Relaxed structures from a DFT study of one Al atom on free-standing monolayer 1H-MoSe2 with one Mo vacancy

They can include metastable forms and reference structures, such as a clean host or a free molecule. Learned potentials proposed many of the starting structures, and made any amorphous part.

A slab (AlMo26Se54, net moment 1 μB), relaxed in r2SCAN+rVV10:
81
Lattice="14.8664 8.5831 0 -14.8664 8.5831 0 0 0 17" pbc="T T F"
Se -8.245 4.76 6.845
Se -4.952 4.769 6.84
Se -1.659 4.815 6.821
Se 1.657 4.815 6.822
Se 4.95 4.769 6.84
Se 8.243 4.76 6.845
Se -9.868 7.612 6.822
Se -6.598 7.625 6.839
Se -3.306 7.64 6.839
Se -0.001 7.647 6.845
Se 3.304 7.641 6.839
Se 6.596 7.625 6.839
Se 9.866 7.612 6.822
Se -8.262 10.486 6.84
Se -4.965 10.483 6.839
Se -1.656 10.494 6.84
Se 1.654 10.494 6.84
Se 4.963 10.484 6.839
Se 8.26 10.486 6.84
Se -3.342 13.322 6.822
Se 3.34 13.322 6.821
Se -3.299 1.903 6.855
Se 3.296 1.904 6.854
Se -0.001 1.957 6.87
Se -13.171 7.603 6.869
Se 13.17 7.604 6.87
Se -0.001 13.358 6.855
Al -0.001 0 8.499
Mo -4.962 2.864 8.5
Mo 4.96 2.864 8.5
Mo -1.679 2.959 8.5
Mo 1.678 2.959 8.5
Mo -9.899 5.714 8.5
Mo -6.596 5.721 8.5
Mo -3.304 5.739 8.5
Mo -0.001 5.737 8.5
Mo 3.302 5.739 8.5
Mo 6.594 5.721 8.5
Mo 9.897 5.714 8.5
Mo -11.466 8.557 8.499
Mo -8.245 8.574 8.5
Mo -4.956 8.583 8.5
Mo -1.658 8.594 8.5
Mo 1.656 8.593 8.5
Mo 4.954 8.583 8.5
Mo 8.243 8.574 8.5
Mo 11.464 8.557 8.5
Mo -6.615 11.434 8.5
Mo -3.32 11.436 8.5
Mo -0.001 11.438 8.5
Mo 3.317 11.436 8.5
Mo 6.613 11.434 8.5
Mo -1.724 14.233 8.5
Mo 1.722 14.233 8.499
Se -3.298 1.903 10.145
Se 3.296 1.903 10.145
Se -0.001 1.958 10.13
Se -13.173 7.605 10.128
Se 13.169 7.604 10.13
Se -0.001 13.359 10.145
Se -8.245 4.76 10.155
Se -4.952 4.769 10.16
Se -1.66 4.815 10.178
Se 1.657 4.815 10.178
Se 4.949 4.769 10.16
Se 8.243 4.76 10.155
Se -9.869 7.612 10.178
Se -6.598 7.625 10.162
Se -3.306 7.64 10.161
Se -0.001 7.646 10.155
Se 3.304 7.64 10.162
Se 6.596 7.625 10.162
Se 9.866 7.612 10.178
Se -8.262 10.486 10.161
Se -4.965 10.483 10.162
Se -1.656 10.494 10.161
Se 1.654 10.494 10.161
Se 4.963 10.484 10.162
Se 8.26 10.486 10.161
Se -3.342 13.322 10.179
Se 3.34 13.323 10.178

A slab (Mo26Se54), relaxed in r2SCAN+rVV10:
80
Lattice="14.8664 8.5831 0 -14.8664 8.5831 0 0 0 17" pbc="T T F"
Se -3.296 1.902 6.849
Se 3.259 1.902 6.849
Se -8.265 4.771 6.838
Se -4.967 4.772 6.841
Se -1.674 4.804 6.844
Se 1.636 4.804 6.844
Se 4.93 4.772 6.841
Se 8.228 4.772 6.838
Se -9.906 7.63 6.844
Se -6.618 7.632 6.84
Se 6.581 7.632 6.84
Se 9.869 7.63 6.844
Se -3.32 7.651 6.84
Se -0.019 7.654 6.838
Se 3.283 7.651 6.84
Se -8.287 10.498 6.84
Se -4.985 10.498 6.84
Se -1.668 10.51 6.841
Se 1.631 10.51 6.84
Se 4.948 10.498 6.84
Se 8.25 10.498 6.841
Se -3.343 13.347 6.844
Se 3.306 13.346 6.844
Se -0.018 13.392 6.849
Se -0.019 1.953 6.851
Se -13.201 7.621 6.85
Se 13.165 7.622 6.851
Mo -4.96 2.863 8.5
Mo -1.646 2.891 8.5
Mo 1.608 2.891 8.5
Mo 4.923 2.863 8.5
Mo -9.91 5.721 8.5
Mo -6.619 5.724 8.5
Mo -3.329 5.748 8.5
Mo 3.292 5.748 8.5
Mo 6.582 5.724 8.5
Mo 9.873 5.721 8.5
Mo -0.019 5.754 8.5
Mo -11.577 8.562 8.5
Mo -8.26 8.592 8.5
Mo -4.974 8.593 8.5
Mo -1.667 8.604 8.5
Mo 1.63 8.604 8.5
Mo 4.937 8.593 8.5
Mo 8.223 8.592 8.5
Mo 11.54 8.562 8.5
Mo -3.333 11.44 8.5
Mo 3.296 11.44 8.5
Mo -6.637 11.453 8.5
Mo -0.019 11.47 8.5
Mo 6.6 11.453 8.5
Mo -1.7 14.327 8.5
Mo 1.663 14.327 8.5
Se -0.018 1.953 10.149
Se 13.165 7.622 10.149
Se -3.296 1.903 10.152
Se 3.259 1.902 10.151
Se -8.265 4.771 10.162
Se -4.967 4.772 10.159
Se -1.673 4.804 10.156
Se 1.636 4.804 10.156
Se 4.93 4.772 10.159
Se 8.228 4.771 10.162
Se -13.201 7.621 10.15
Se -9.906 7.63 10.156
Se -6.618 7.632 10.16
Se 6.581 7.632 10.16
Se 9.869 7.63 10.156
Se -3.32 7.651 10.16
Se -0.019 7.654 10.162
Se 3.283 7.651 10.16
Se -8.287 10.498 10.159
Se -4.985 10.498 10.16
Se -1.668 10.51 10.159
Se 1.631 10.51 10.159
Se 4.948 10.498 10.16
Se 8.249 10.498 10.159
Se -3.343 13.347 10.156
Se 3.306 13.346 10.156
Se -0.019 13.392 10.151
